Relaxed structures from a DFT study of these cases:
- Cl on S's site with added H near the interface of amorphous HfO2 on monolayer MoS2
- Cl on S's site near the interface of amorphous HfO2 on monolayer MoS2

They can include metastable forms and reference structures, such as a clean host or a free molecule. Learned potentials proposed many of the starting structures, and made any amorphous part.

A periodic cell (ClH8Hf46Mo16O96S31, charge -2, net moment 1 μB), relaxed in r2SCAN+rVV10:
198
Lattice="12.6898 0 0 0 10.9897 0 0 0 19.6023" pbc="T T T"
S 7.651 1.412 1.411
S 1.347 1.37 1.538
S 2.887 4.134 1.519
S 9.286 4.109 1.513
S 12.451 4.099 1.52
S 6.101 4.156 1.473
S 1.338 6.874 1.494
S 4.483 6.914 1.531
S 7.682 6.903 1.469
S 10.869 6.854 1.457
S 2.932 9.649 1.528
S 12.479 9.636 1.484
S 6.083 9.677 1.546
S 9.299 9.688 1.515
S 4.496 1.379 1.598
S 10.856 1.37 1.569
Mo 4.517 3.287 3.015
Mo 6.107 5.982 3.039
Mo 9.266 5.973 3.026
Mo 12.441 5.951 3.048
Mo 7.688 8.721 3.035
Mo 10.917 8.676 3.017
Mo 2.865 0.449 3.124
Mo 12.476 0.432 3.09
Mo 6.197 0.546 3.085
Mo 9.139 0.563 3.078
Mo 1.332 3.197 3.11
Mo 7.666 3.2 3.051
Mo 10.86 3.226 3.094
Mo 2.914 5.964 3.07
Mo 1.344 8.693 3.057
Mo 4.494 8.726 3.089
S 9.298 9.625 4.541
S 10.816 1.363 4.639
S 2.955 4.135 4.638
S 6.099 4.155 4.604
S 9.249 4.155 4.61
S 12.438 4.151 4.64
S 1.333 6.862 4.621
S 4.525 6.877 4.613
S 7.693 6.9 4.587
S 10.842 6.869 4.581
S 2.9 9.585 4.647
S 6.136 9.645 4.615
S 12.457 9.58 4.6
S 1.296 1.371 4.671
S 7.665 1.471 4.74
Cl 4.479 1.244 4.917
H 8.99 10.115 6.629
H 11.377 7.453 6.801
H 8.958 3.396 7.121
O 2.487 2.079 7.265
O 9.151 10.743 7.348
O 11.912 10.693 7.287
O 12.029 2.594 7.385
H 6.273 5.444 7.37
O 12.165 7.529 7.36
Hf 10.696 1.2 7.469
O 1.565 4.768 7.622
O 6.676 6.309 7.554
O 3.625 6.618 7.64
O 5.31 3.874 7.794
O 4.293 9.796 7.829
O 8.911 2.842 7.921
O 1.894 9.784 7.981
Hf 3.086 0.526 8.312
O 5.152 1.095 8.268
Hf 3.572 4.72 8.25
Hf 1.014 2.862 8.358
O 11.007 4.999 8.35
Hf 12.647 9.3 8.402
O 7.545 8.967 8.484
Hf 6.582 2.594 8.636
Hf 0.086 5.836 8.555
Hf 3.242 8.222 8.636
Hf 5.968 10.213 8.835
O 1.288 7.511 9.077
O 7.485 0.672 9.234
O 1.033 1.113 9.304
Hf 7.184 7.033 9.255
O 10.422 0.743 9.399
O 9.099 6.435 9.418
O 10.701 8.855 9.416
Hf 9.09 10.063 9.38
O 2.969 3.21 9.597
O 7.453 4.423 9.56
Hf 9.59 4.401 9.593
O 5.281 8.082 9.577
O 0.584 4.271 9.919
O 3.684 5.566 10.148
O 3.162 0.189 10.32
O 12.171 6.553 10.439
O 0.435 9.707 10.365
O 5.945 2.54 10.511
O 11.11 3.201 10.574
O 3.047 8.302 10.77
O 8.431 8.54 10.849
O 5.784 10.572 10.774
Hf 10.198 7.359 10.934
O 8.546 2.656 10.99
O 6.489 6.231 11.103
Hf 1.16 0.525 11.192
Hf 0.864 7.934 11.178
Hf 10.298 1.567 11.286
Hf 4.606 6.971 11.296
O 8.863 10.933 11.301
Hf 7.095 1.067 11.415
Hf 2.915 4.023 11.435
O 10.238 5.345 11.377
Hf 6.832 4.164 11.55
Hf 12.18 4.687 11.629
Hf 4.029 10.191 11.851
O 1.49 5.469 11.964
O 1.778 2.312 12.092
O 11.629 8.267 12.127
O 12.034 0.769 12.179
O 4.867 4.262 12.268
O 5.232 8.609 12.484
O 2.071 10.257 12.495
Hf 8.25 9.303 12.756
O 6.855 2.438 13.033
O 8.191 4.682 13.027
O 9.274 7.401 12.988
O 1.504 7.905 13.039
O 4.541 0.62 13.053
O 3.747 6.563 13.136
O 7.134 10.89 13.182
O 9.799 1.707 13.278
O 12.305 3.6 13.363
O 9.947 9.844 13.509
O 2.769 4.049 13.676
O 12.19 6.173 13.659
Hf 1.779 6.094 13.994
Hf 11.172 0.376 14.123
Hf 1.317 2.613 14.137
Hf 11.051 7.958 14.063
O 6.021 5.968 14.175
Hf 8.53 3.021 14.287
Hf 5.025 7.763 14.334
Hf 4.633 4.49 14.437
Hf 8.056 6.296 14.387
O 7.186 8.326 14.39
Hf 1.601 9.471 14.387
Hf 5.903 0.897 14.457
O 12.251 9.609 14.535
O 1.707 0.558 14.659
O 3.554 9.11 14.839
O 4.779 2.518 15.109
O 9.999 6.185 15.133
Hf 11.564 4.798 15.176
O 12.438 1.775 15.33
O 0.935 4.585 15.324
O 10.188 3.284 15.447
O 1.346 7.554 15.383
O 7.809 4.542 15.498
O 3.436 5.859 15.466
O 7.522 1.801 15.553
O 5.704 10.309 15.668
O 10.182 0.546 15.792
O 9.933 8.719 15.862
O 2.253 2.615 16.096
O 11.986 6.559 16.429
O 5.245 7.807 16.352
O 7.858 6.938 16.464
O 5.289 4.524 16.564
Hf 7.085 8.894 16.608
O 1.638 9.695 16.639
Hf 1.276 0.738 16.709
Hf 3.904 9.536 16.849
Hf 11.219 2.101 17.03
Hf 4.226 2.488 17.079
Hf 10.17 7.132 17.118
O 8.078 10.542 17.125
O 11.829 4.098 17.151
O 3.34 0.549 17.271
Hf 1.221 4.005 17.295
Hf 7.211 5.078 17.326
Hf 0.822 7.752 17.257
Hf 10.254 10.205 17.349
O 12.072 0.137 17.382
Hf 3.808 6.016 17.445
Hf 7.727 1.551 17.543
O 1.628 5.946 17.833
O 3.059 7.936 17.781
O 5.778 1.611 17.897
O 11.598 8.494 17.918
O 0.539 2.227 17.994
O 3.248 4.028 18.02
O 7.854 3.442 18.105
O 5.655 9.399 18.137
O 9.75 1.27 18.169
O 9.168 5.666 18.205
O 8.936 8.531 18.231
O 5.679 6.08 18.481
H 9.527 4.936 18.725
H 5.852 10.146 18.718
H 5.826 6.73 19.18
H 8.838 8.471 19.191

A periodic cell (ClH8Hf46Mo16O96S31, charge -1), relaxed in r2SCAN+rVV10:
198
Lattice="12.6898 0 0 0 10.9897 0 0 0 19.6023" pbc="T T T"
S 7.907 1.362 1.386
S 11.086 1.368 1.482
S 6.216 4.082 1.545
S 9.474 4.091 1.469
S 12.678 4.098 1.505
S 7.833 6.816 1.48
S 11.067 6.833 1.454
S 1.556 6.861 1.528
S 6.276 9.563 1.48
S 9.483 9.606 1.462
S 12.68 9.61 1.475
S 1.568 1.351 1.559
S 4.666 1.368 1.583
S 3.145 4.091 1.612
S 4.668 6.871 1.587
S 3.132 9.647 1.565
Mo 6.369 0.453 2.91
Mo 9.46 0.46 2.994
Mo 7.879 3.156 3.003
Mo 11.057 3.198 3.043
Mo 9.459 5.931 3.009
Mo 7.874 8.665 3.01
Mo 11.074 8.677 2.997
Mo 12.625 0.432 3.065
Mo 1.524 3.186 3.122
Mo 6.275 5.927 3.092
Mo 12.64 5.937 3.051
Mo 3.106 5.953 3.131
Mo 1.532 8.693 3.081
Mo 4.711 8.704 3.108
Mo 3.101 0.461 3.171
Mo 4.688 3.151 3.182
S 9.471 9.587 4.517
S 7.847 1.354 4.567
S 10.991 1.359 4.595
S 6.345 4.089 4.642
S 9.444 4.102 4.571
S 12.605 4.126 4.629
S 7.893 6.858 4.593
S 11.022 6.853 4.556
S 12.617 9.58 4.596
S 6.329 9.674 4.58
S 1.447 1.345 4.659
S 3.097 4.134 4.7
S 1.499 6.865 4.651
S 4.721 6.868 4.668
S 3.107 9.579 4.671
Cl 4.444 1.468 5.037
H 8.936 10.103 6.647
H 11.263 7.471 6.884
H 8.917 3.413 7.128
O 2.405 2.092 7.283
O 11.832 10.68 7.261
O 9.075 10.768 7.332
O 11.969 2.591 7.36
H 6.216 5.454 7.385
O 12.095 7.543 7.37
Hf 10.636 1.2 7.495
O 6.636 6.318 7.537
O 1.501 4.778 7.622
O 3.563 6.626 7.631
O 5.248 3.887 7.785
O 4.232 9.814 7.826
O 8.852 2.836 7.909
O 1.834 9.803 7.973
Hf 3.022 0.544 8.328
O 5.091 1.109 8.265
Hf 3.506 4.726 8.255
O 10.951 5.004 8.348
Hf 0.935 2.874 8.372
Hf 12.591 9.317 8.408
O 7.488 8.979 8.479
Hf 6.52 2.61 8.642
Hf 0.028 5.849 8.565
Hf 3.185 8.232 8.631
Hf 5.907 10.224 8.836
O 1.228 7.53 9.071
O 7.426 0.685 9.233
O 0.949 1.121 9.311
Hf 7.126 7.042 9.25
O 10.376 0.743 9.407
O 9.043 6.446 9.417
O 10.637 8.866 9.412
Hf 9.026 10.069 9.387
O 2.904 3.215 9.601
O 7.397 4.431 9.554
Hf 9.534 4.412 9.601
O 5.222 8.09 9.568
O 0.522 4.287 9.923
O 3.624 5.573 10.148
O 3.094 0.204 10.327
O 12.116 6.566 10.446
O 0.372 9.72 10.368
O 5.882 2.554 10.512
O 11.055 3.208 10.577
O 2.989 8.313 10.766
O 8.37 8.552 10.847
O 5.718 10.585 10.772
Hf 10.14 7.37 10.936
O 8.489 2.666 10.991
O 6.429 6.24 11.096
Hf 1.095 0.537 11.201
Hf 0.807 7.95 11.18
Hf 10.241 1.577 11.298
Hf 4.545 6.981 11.296
O 8.806 10.944 11.3
Hf 7.035 1.078 11.414
Hf 2.861 4.026 11.441
O 10.181 5.354 11.377
Hf 6.773 4.177 11.549
Hf 12.124 4.697 11.641
Hf 3.967 10.2 11.854
O 1.435 5.468 11.97
O 1.717 2.322 12.098
O 11.569 8.281 12.129
O 11.973 0.775 12.191
O 4.811 4.274 12.272
O 5.173 8.618 12.483
O 2.007 10.26 12.496
Hf 8.191 9.313 12.757
O 6.794 2.45 13.03
O 8.132 4.694 13.023
O 9.215 7.411 12.986
O 1.441 7.909 13.041
O 4.475 0.634 13.051
O 3.689 6.574 13.138
O 7.072 10.9 13.175
O 9.741 1.714 13.283
O 12.244 3.602 13.371
O 9.887 9.853 13.514
O 2.716 4.051 13.683
O 12.129 6.175 13.652
Hf 1.725 6.098 13.995
Hf 11.112 0.379 14.132
Hf 1.261 2.619 14.143
Hf 10.993 7.963 14.061
O 5.961 5.977 14.182
Hf 8.474 3.033 14.279
Hf 4.969 7.773 14.334
Hf 5.84 0.906 14.45
Hf 4.579 4.491 14.441
Hf 7.996 6.305 14.385
O 7.129 8.336 14.391
Hf 1.54 9.476 14.388
O 12.19 9.612 14.546
O 1.651 0.562 14.666
O 3.494 9.115 14.836
O 4.723 2.521 15.123
O 9.938 6.19 15.129
Hf 11.507 4.802 15.174
O 12.384 1.78 15.341
O 0.877 4.589 15.327
O 1.297 7.557 15.385
O 7.465 1.81 15.539
O 10.128 3.29 15.454
O 7.749 4.546 15.497
O 3.38 5.858 15.471
O 5.648 10.314 15.654
O 10.121 0.557 15.804
O 9.862 8.733 15.867
O 2.2 2.619 16.107
O 11.925 6.575 16.413
O 5.188 7.818 16.362
O 7.793 6.943 16.46
O 5.23 4.523 16.58
Hf 7.026 8.907 16.597
O 1.579 9.698 16.645
Hf 1.22 0.742 16.715
Hf 3.84 9.538 16.846
Hf 11.165 2.109 17.034
Hf 4.174 2.489 17.092
Hf 10.105 7.137 17.104
O 8.018 10.553 17.14
O 11.771 4.109 17.157
O 3.286 0.553 17.283
Hf 1.163 4.009 17.299
Hf 7.151 5.085 17.322
Hf 0.759 7.757 17.252
O 12.014 0.14 17.393
Hf 3.747 6.018 17.443
Hf 10.195 10.209 17.356
Hf 7.689 1.569 17.517
O 1.562 5.953 17.84
O 3.005 7.939 17.795
O 5.74 1.601 17.908
O 11.528 8.495 17.928
O 0.482 2.231 18.007
O 3.188 4.032 18.038
O 7.794 3.454 18.122
O 5.586 9.468 18.128
O 9.697 1.282 18.183
O 9.115 5.675 18.208
O 8.852 8.526 18.225
O 5.621 6.086 18.49
H 5.778 10.317 18.552
H 9.487 4.915 18.672
H 5.771 6.792 19.132
H 8.721 8.384 19.169

A periodic cell (ClH8Hf46Mo16O96S31, net moment 1 μB), relaxed in r2SCAN+rVV10:
198
Lattice="12.6898 0 0 0 10.9897 0 0 0 19.6023" pbc="T T T"
S 1.456 1.39 1.545
S 7.781 1.408 1.454
S 10.975 1.408 1.505
S 6.144 4.144 1.536
S 9.369 4.126 1.497
S 12.565 4.132 1.514
S 1.45 6.895 1.521
S 7.752 6.876 1.486
S 10.962 6.872 1.465
S 6.179 9.62 1.508
S 3.027 9.676 1.548
S 9.374 9.659 1.484
S 12.569 9.65 1.48
S 4.588 1.408 1.6
S 3.031 4.145 1.581
S 4.572 6.916 1.57
Mo 6.245 0.458 3.006
Mo 9.36 0.498 3.03
Mo 7.767 3.233 3.049
Mo 9.359 5.973 3.027
Mo 7.774 8.711 3.036
Mo 10.971 8.716 3.01
Mo 2.989 0.484 3.141
Mo 12.532 0.472 3.072
Mo 1.434 3.224 3.115
Mo 10.957 3.235 3.068
Mo 4.595 3.254 3.144
Mo 3.01 5.987 3.119
Mo 6.184 5.985 3.083
Mo 12.54 5.975 3.055
Mo 1.435 8.726 3.073
Mo 4.6 8.741 3.11
S 9.378 9.621 4.542
S 7.772 1.401 4.601
S 10.913 1.392 4.615
S 6.223 4.167 4.643
S 9.356 4.157 4.604
S 12.521 4.165 4.636
S 1.408 6.901 4.645
S 7.795 6.901 4.605
S 10.929 6.893 4.57
S 12.525 9.614 4.597
S 6.222 9.656 4.629
S 1.37 1.383 4.657
S 3.005 4.173 4.691
S 4.617 6.906 4.664
S 2.998 9.623 4.665
Cl 4.492 1.466 4.869
H 8.985 10.109 6.668
H 11.211 7.44 6.989
H 8.983 3.409 7.148
O 2.446 2.042 7.232
O 12.022 2.577 7.332
O 11.858 10.664 7.257
O 9.107 10.79 7.341
H 6.253 5.432 7.411
O 12.095 7.518 7.369
Hf 10.683 1.195 7.538
O 6.669 6.304 7.534
O 1.548 4.764 7.605
O 3.597 6.622 7.613
O 5.284 3.873 7.769
O 4.263 9.798 7.814
O 8.907 2.813 7.913
O 1.862 9.782 7.96
O 5.126 1.091 8.246
Hf 3.052 0.518 8.323
Hf 0.993 2.855 8.345
Hf 3.551 4.728 8.258
O 10.976 4.987 8.34
Hf 12.616 9.293 8.405
O 7.522 8.974 8.47
Hf 6.549 2.592 8.649
Hf 0.06 5.823 8.562
Hf 3.213 8.219 8.629
Hf 5.937 10.21 8.838
O 1.256 7.513 9.055
O 7.456 0.675 9.238
Hf 7.159 7.038 9.25
O 0.992 1.109 9.296
O 10.427 0.717 9.434
O 9.071 6.432 9.416
O 10.663 8.849 9.404
Hf 9.056 10.059 9.398
O 7.429 4.407 9.548
O 2.937 3.199 9.574
Hf 9.565 4.4 9.605
O 5.253 8.082 9.565
O 0.55 4.261 9.902
O 3.659 5.558 10.142
O 3.123 0.183 10.322
O 12.149 6.548 10.439
O 0.4 9.704 10.357
O 5.905 2.54 10.512
O 11.082 3.192 10.575
O 3.017 8.293 10.761
O 8.4 8.54 10.843
O 5.746 10.574 10.771
Hf 10.171 7.354 10.935
O 8.516 2.654 11
O 6.46 6.227 11.087
Hf 1.121 0.521 11.192
Hf 0.837 7.934 11.174
Hf 10.269 1.569 11.316
Hf 4.577 6.967 11.296
O 8.834 10.933 11.306
Hf 7.061 1.066 11.42
Hf 2.893 4.001 11.432
O 10.214 5.34 11.375
Hf 6.803 4.165 11.548
Hf 12.158 4.677 11.633
Hf 3.995 10.187 11.855
O 1.471 5.444 11.957
O 1.747 2.306 12.085
O 11.6 8.266 12.125
O 12.005 0.761 12.198
O 4.84 4.265 12.267
O 5.203 8.604 12.479
O 2.032 10.246 12.488
Hf 8.223 9.302 12.757
O 4.501 0.625 13.048
O 6.819 2.439 13.032
O 8.159 4.683 13.025
O 9.244 7.398 12.983
O 1.47 7.891 13.034
O 3.72 6.56 13.139
O 7.099 10.886 13.177
O 9.771 1.698 13.296
O 12.273 3.583 13.364
O 9.919 9.838 13.517
O 12.16 6.156 13.641
O 2.748 4.031 13.673
Hf 1.756 6.08 13.986
Hf 11.145 0.361 14.138
Hf 1.291 2.601 14.137
Hf 11.026 7.946 14.057
O 5.99 5.963 14.186
Hf 8.503 3.024 14.279
Hf 4.998 7.76 14.331
Hf 5.866 0.895 14.446
Hf 4.608 4.476 14.436
Hf 8.024 6.293 14.385
O 7.158 8.326 14.389
Hf 1.571 9.46 14.382
O 12.221 9.592 14.553
O 1.677 0.547 14.664
O 3.527 9.108 14.832
O 4.756 2.512 15.127
O 9.966 6.176 15.126
Hf 11.537 4.787 15.165
O 12.414 1.767 15.345
O 0.906 4.571 15.318
O 1.342 7.54 15.378
O 7.493 1.799 15.537
O 10.156 3.279 15.457
O 7.78 4.536 15.504
O 3.406 5.832 15.47
O 5.68 10.308 15.661
O 10.151 0.544 15.811
O 9.886 8.723 15.874
O 2.232 2.603 16.104
O 11.957 6.571 16.393
O 5.218 7.807 16.36
O 7.821 6.936 16.465
O 5.258 4.512 16.594
Hf 7.059 8.903 16.585
O 1.611 9.684 16.642
Hf 1.248 0.728 16.713
Hf 3.868 9.523 16.842
Hf 11.194 2.1 17.035
Hf 4.203 2.472 17.092
Hf 10.137 7.122 17.098
O 11.801 4.102 17.155
Hf 0.791 7.742 17.241
O 8.047 10.542 17.163
O 3.313 0.539 17.29
Hf 1.194 3.996 17.288
Hf 7.171 5.08 17.32
O 12.042 0.131 17.406
Hf 3.774 6.001 17.439
Hf 10.226 10.195 17.356
Hf 7.716 1.565 17.509
O 1.591 5.937 17.843
O 3.038 7.925 17.8
O 5.769 1.583 17.918
O 11.567 8.475 17.931
O 0.513 2.224 18.01
O 3.217 4.012 18.046
O 7.801 3.45 18.141
O 5.621 9.45 18.134
O 9.719 1.286 18.193
O 9.142 5.668 18.218
O 8.902 8.512 18.238
O 5.645 6.105 18.506
H 5.815 10.319 18.519
H 9.519 4.881 18.63
H 5.806 6.915 19.006
H 8.768 8.329 19.174

A periodic cell (ClH8Hf46Mo16O96S31, charge +1), relaxed in r2SCAN+rVV10:
198
Lattice="12.6898 0 0 0 10.9897 0 0 0 19.6023" pbc="T T T"
S 1.387 1.418 1.541
S 7.686 1.422 1.516
S 10.9 1.432 1.525
S 6.094 4.183 1.532
S 9.304 4.153 1.513
S 12.499 4.157 1.521
S 1.39 6.922 1.519
S 7.696 6.926 1.498
S 10.899 6.902 1.473
S 2.964 9.706 1.538
S 9.307 9.698 1.504
S 12.503 9.678 1.483
S 4.526 1.443 1.603
S 2.971 4.183 1.572
S 4.521 6.958 1.565
S 6.122 9.708 1.553
Mo 9.297 6.007 3.038
Mo 10.91 8.743 3.021
Mo 2.928 0.51 3.129
Mo 6.142 0.516 3.119
Mo 9.296 0.523 3.067
Mo 12.475 0.499 3.08
Mo 1.379 3.251 3.113
Mo 4.543 3.293 3.13
Mo 7.702 3.262 3.067
Mo 10.897 3.262 3.083
Mo 2.956 6.022 3.117
Mo 6.128 6.026 3.085
Mo 12.482 6.003 3.06
Mo 1.376 8.753 3.071
Mo 4.545 8.785 3.112
Mo 7.715 8.755 3.062
S 7.733 1.444 4.644
S 10.869 1.421 4.632
S 6.153 4.21 4.647
S 9.297 4.191 4.62
S 12.47 4.192 4.643
S 1.355 6.929 4.647
S 7.735 6.932 4.618
S 10.875 6.919 4.581
S 9.329 9.642 4.569
S 12.47 9.638 4.603
S 1.325 1.411 4.659
S 2.955 4.199 4.685
S 4.558 6.945 4.665
S 2.934 9.658 4.665
S 6.159 9.664 4.664
Cl 4.54 1.439 4.766
H 9.051 10.102 6.698
H 11.171 7.417 7.081
O 2.478 2.009 7.189
H 9.039 3.406 7.163
O 11.871 10.648 7.249
O 12.066 2.563 7.303
O 9.129 10.808 7.348
H 6.286 5.42 7.426
O 12.089 7.5 7.366
O 6.699 6.296 7.526
Hf 10.719 1.192 7.574
O 1.582 4.754 7.589
O 3.623 6.619 7.598
O 5.31 3.863 7.755
O 4.287 9.785 7.802
O 8.953 2.795 7.915
O 1.882 9.767 7.945
O 5.152 1.078 8.23
Hf 3.075 0.5 8.316
Hf 1.036 2.843 8.324
Hf 3.585 4.728 8.259
O 10.995 4.974 8.331
Hf 12.633 9.276 8.402
O 7.548 8.971 8.463
Hf 0.083 5.805 8.559
Hf 3.234 8.209 8.625
Hf 6.572 2.579 8.655
Hf 5.959 10.2 8.84
O 1.275 7.501 9.038
O 7.479 0.669 9.241
Hf 7.185 7.035 9.249
O 1.023 1.1 9.28
O 9.094 6.422 9.415
O 10.682 8.836 9.396
Hf 9.079 10.053 9.409
O 10.469 0.695 9.458
O 7.454 4.39 9.542
O 2.961 3.185 9.552
Hf 9.589 4.391 9.608
O 5.277 8.077 9.56
O 0.57 4.242 9.885
O 3.685 5.545 10.137
O 3.146 0.166 10.314
O 0.422 9.692 10.348
O 12.174 6.534 10.433
O 5.922 2.53 10.512
O 11.104 3.179 10.572
O 3.037 8.277 10.754
O 8.421 8.531 10.84
O 5.768 10.566 10.772
Hf 10.195 7.342 10.936
O 8.536 2.645 11.008
O 6.483 6.216 11.079
Hf 1.14 0.509 11.183
Hf 0.86 7.922 11.168
Hf 10.291 1.562 11.331
Hf 4.599 6.958 11.296
O 8.855 10.925 11.313
Hf 7.08 1.057 11.426
Hf 2.919 3.982 11.426
O 10.24 5.328 11.375
Hf 6.827 4.156 11.547
Hf 12.185 4.661 11.628
O 1.498 5.424 11.947
Hf 4.017 10.178 11.855
O 1.77 2.294 12.075
O 11.624 8.254 12.121
O 12.031 0.75 12.205
O 4.862 4.257 12.263
O 5.222 8.592 12.478
O 2.051 10.237 12.482
Hf 8.247 9.292 12.758
O 4.523 0.619 13.044
O 6.838 2.432 13.035
O 8.179 4.676 13.027
O 9.266 7.388 12.982
O 1.493 7.878 13.027
O 3.744 6.548 13.138
O 7.12 10.874 13.18
O 9.793 1.686 13.307
O 12.295 3.568 13.359
O 9.943 9.825 13.522
O 12.185 6.142 13.634
O 2.772 4.015 13.666
Hf 1.779 6.065 13.979
Hf 11.171 0.347 14.144
Hf 1.314 2.586 14.132
Hf 11.052 7.933 14.054
O 6.012 5.951 14.19
Hf 8.525 3.018 14.279
Hf 5.019 7.748 14.33
Hf 5.885 0.887 14.444
Hf 4.63 4.462 14.432
Hf 8.047 6.284 14.387
O 7.179 8.318 14.39
Hf 1.596 9.447 14.377
O 12.245 9.577 14.558
O 1.699 0.535 14.664
O 3.554 9.103 14.83
O 4.781 2.504 15.132
O 9.988 6.168 15.125
Hf 11.56 4.776 15.159
O 0.929 4.557 15.312
O 12.438 1.756 15.35
O 1.376 7.527 15.372
O 7.514 1.789 15.535
O 10.177 3.269 15.462
O 7.806 4.528 15.512
O 3.427 5.812 15.47
O 5.705 10.305 15.672
O 10.173 0.535 15.82
O 9.904 8.717 15.882
O 2.258 2.591 16.105
O 11.982 6.566 16.38
O 5.242 7.799 16.36
O 7.843 6.932 16.473
O 5.28 4.502 16.607
Hf 7.083 8.9 16.576
O 1.636 9.672 16.641
Hf 1.271 0.716 16.713
Hf 3.892 9.511 16.842
Hf 11.216 2.093 17.036
Hf 4.226 2.458 17.095
Hf 10.163 7.11 17.096
O 11.825 4.096 17.156
Hf 0.817 7.73 17.232
O 8.07 10.532 17.188
O 3.334 0.527 17.302
Hf 1.218 3.985 17.282
Hf 7.186 5.075 17.323
O 12.064 0.123 17.419
Hf 3.796 5.987 17.436
Hf 10.252 10.183 17.358
Hf 7.74 1.561 17.5
O 1.615 5.925 17.846
O 3.065 7.915 17.806
O 5.794 1.568 17.931
O 11.6 8.458 17.936
O 0.539 2.217 18.016
O 3.241 3.996 18.058
O 5.651 9.433 18.147
O 9.737 1.293 18.204
O 7.804 3.445 18.162
O 9.169 5.659 18.227
O 8.945 8.499 18.257
O 5.661 6.122 18.523
H 5.849 10.315 18.499
H 9.552 4.845 18.576
H 5.82 6.995 18.904
H 8.812 8.284 19.184
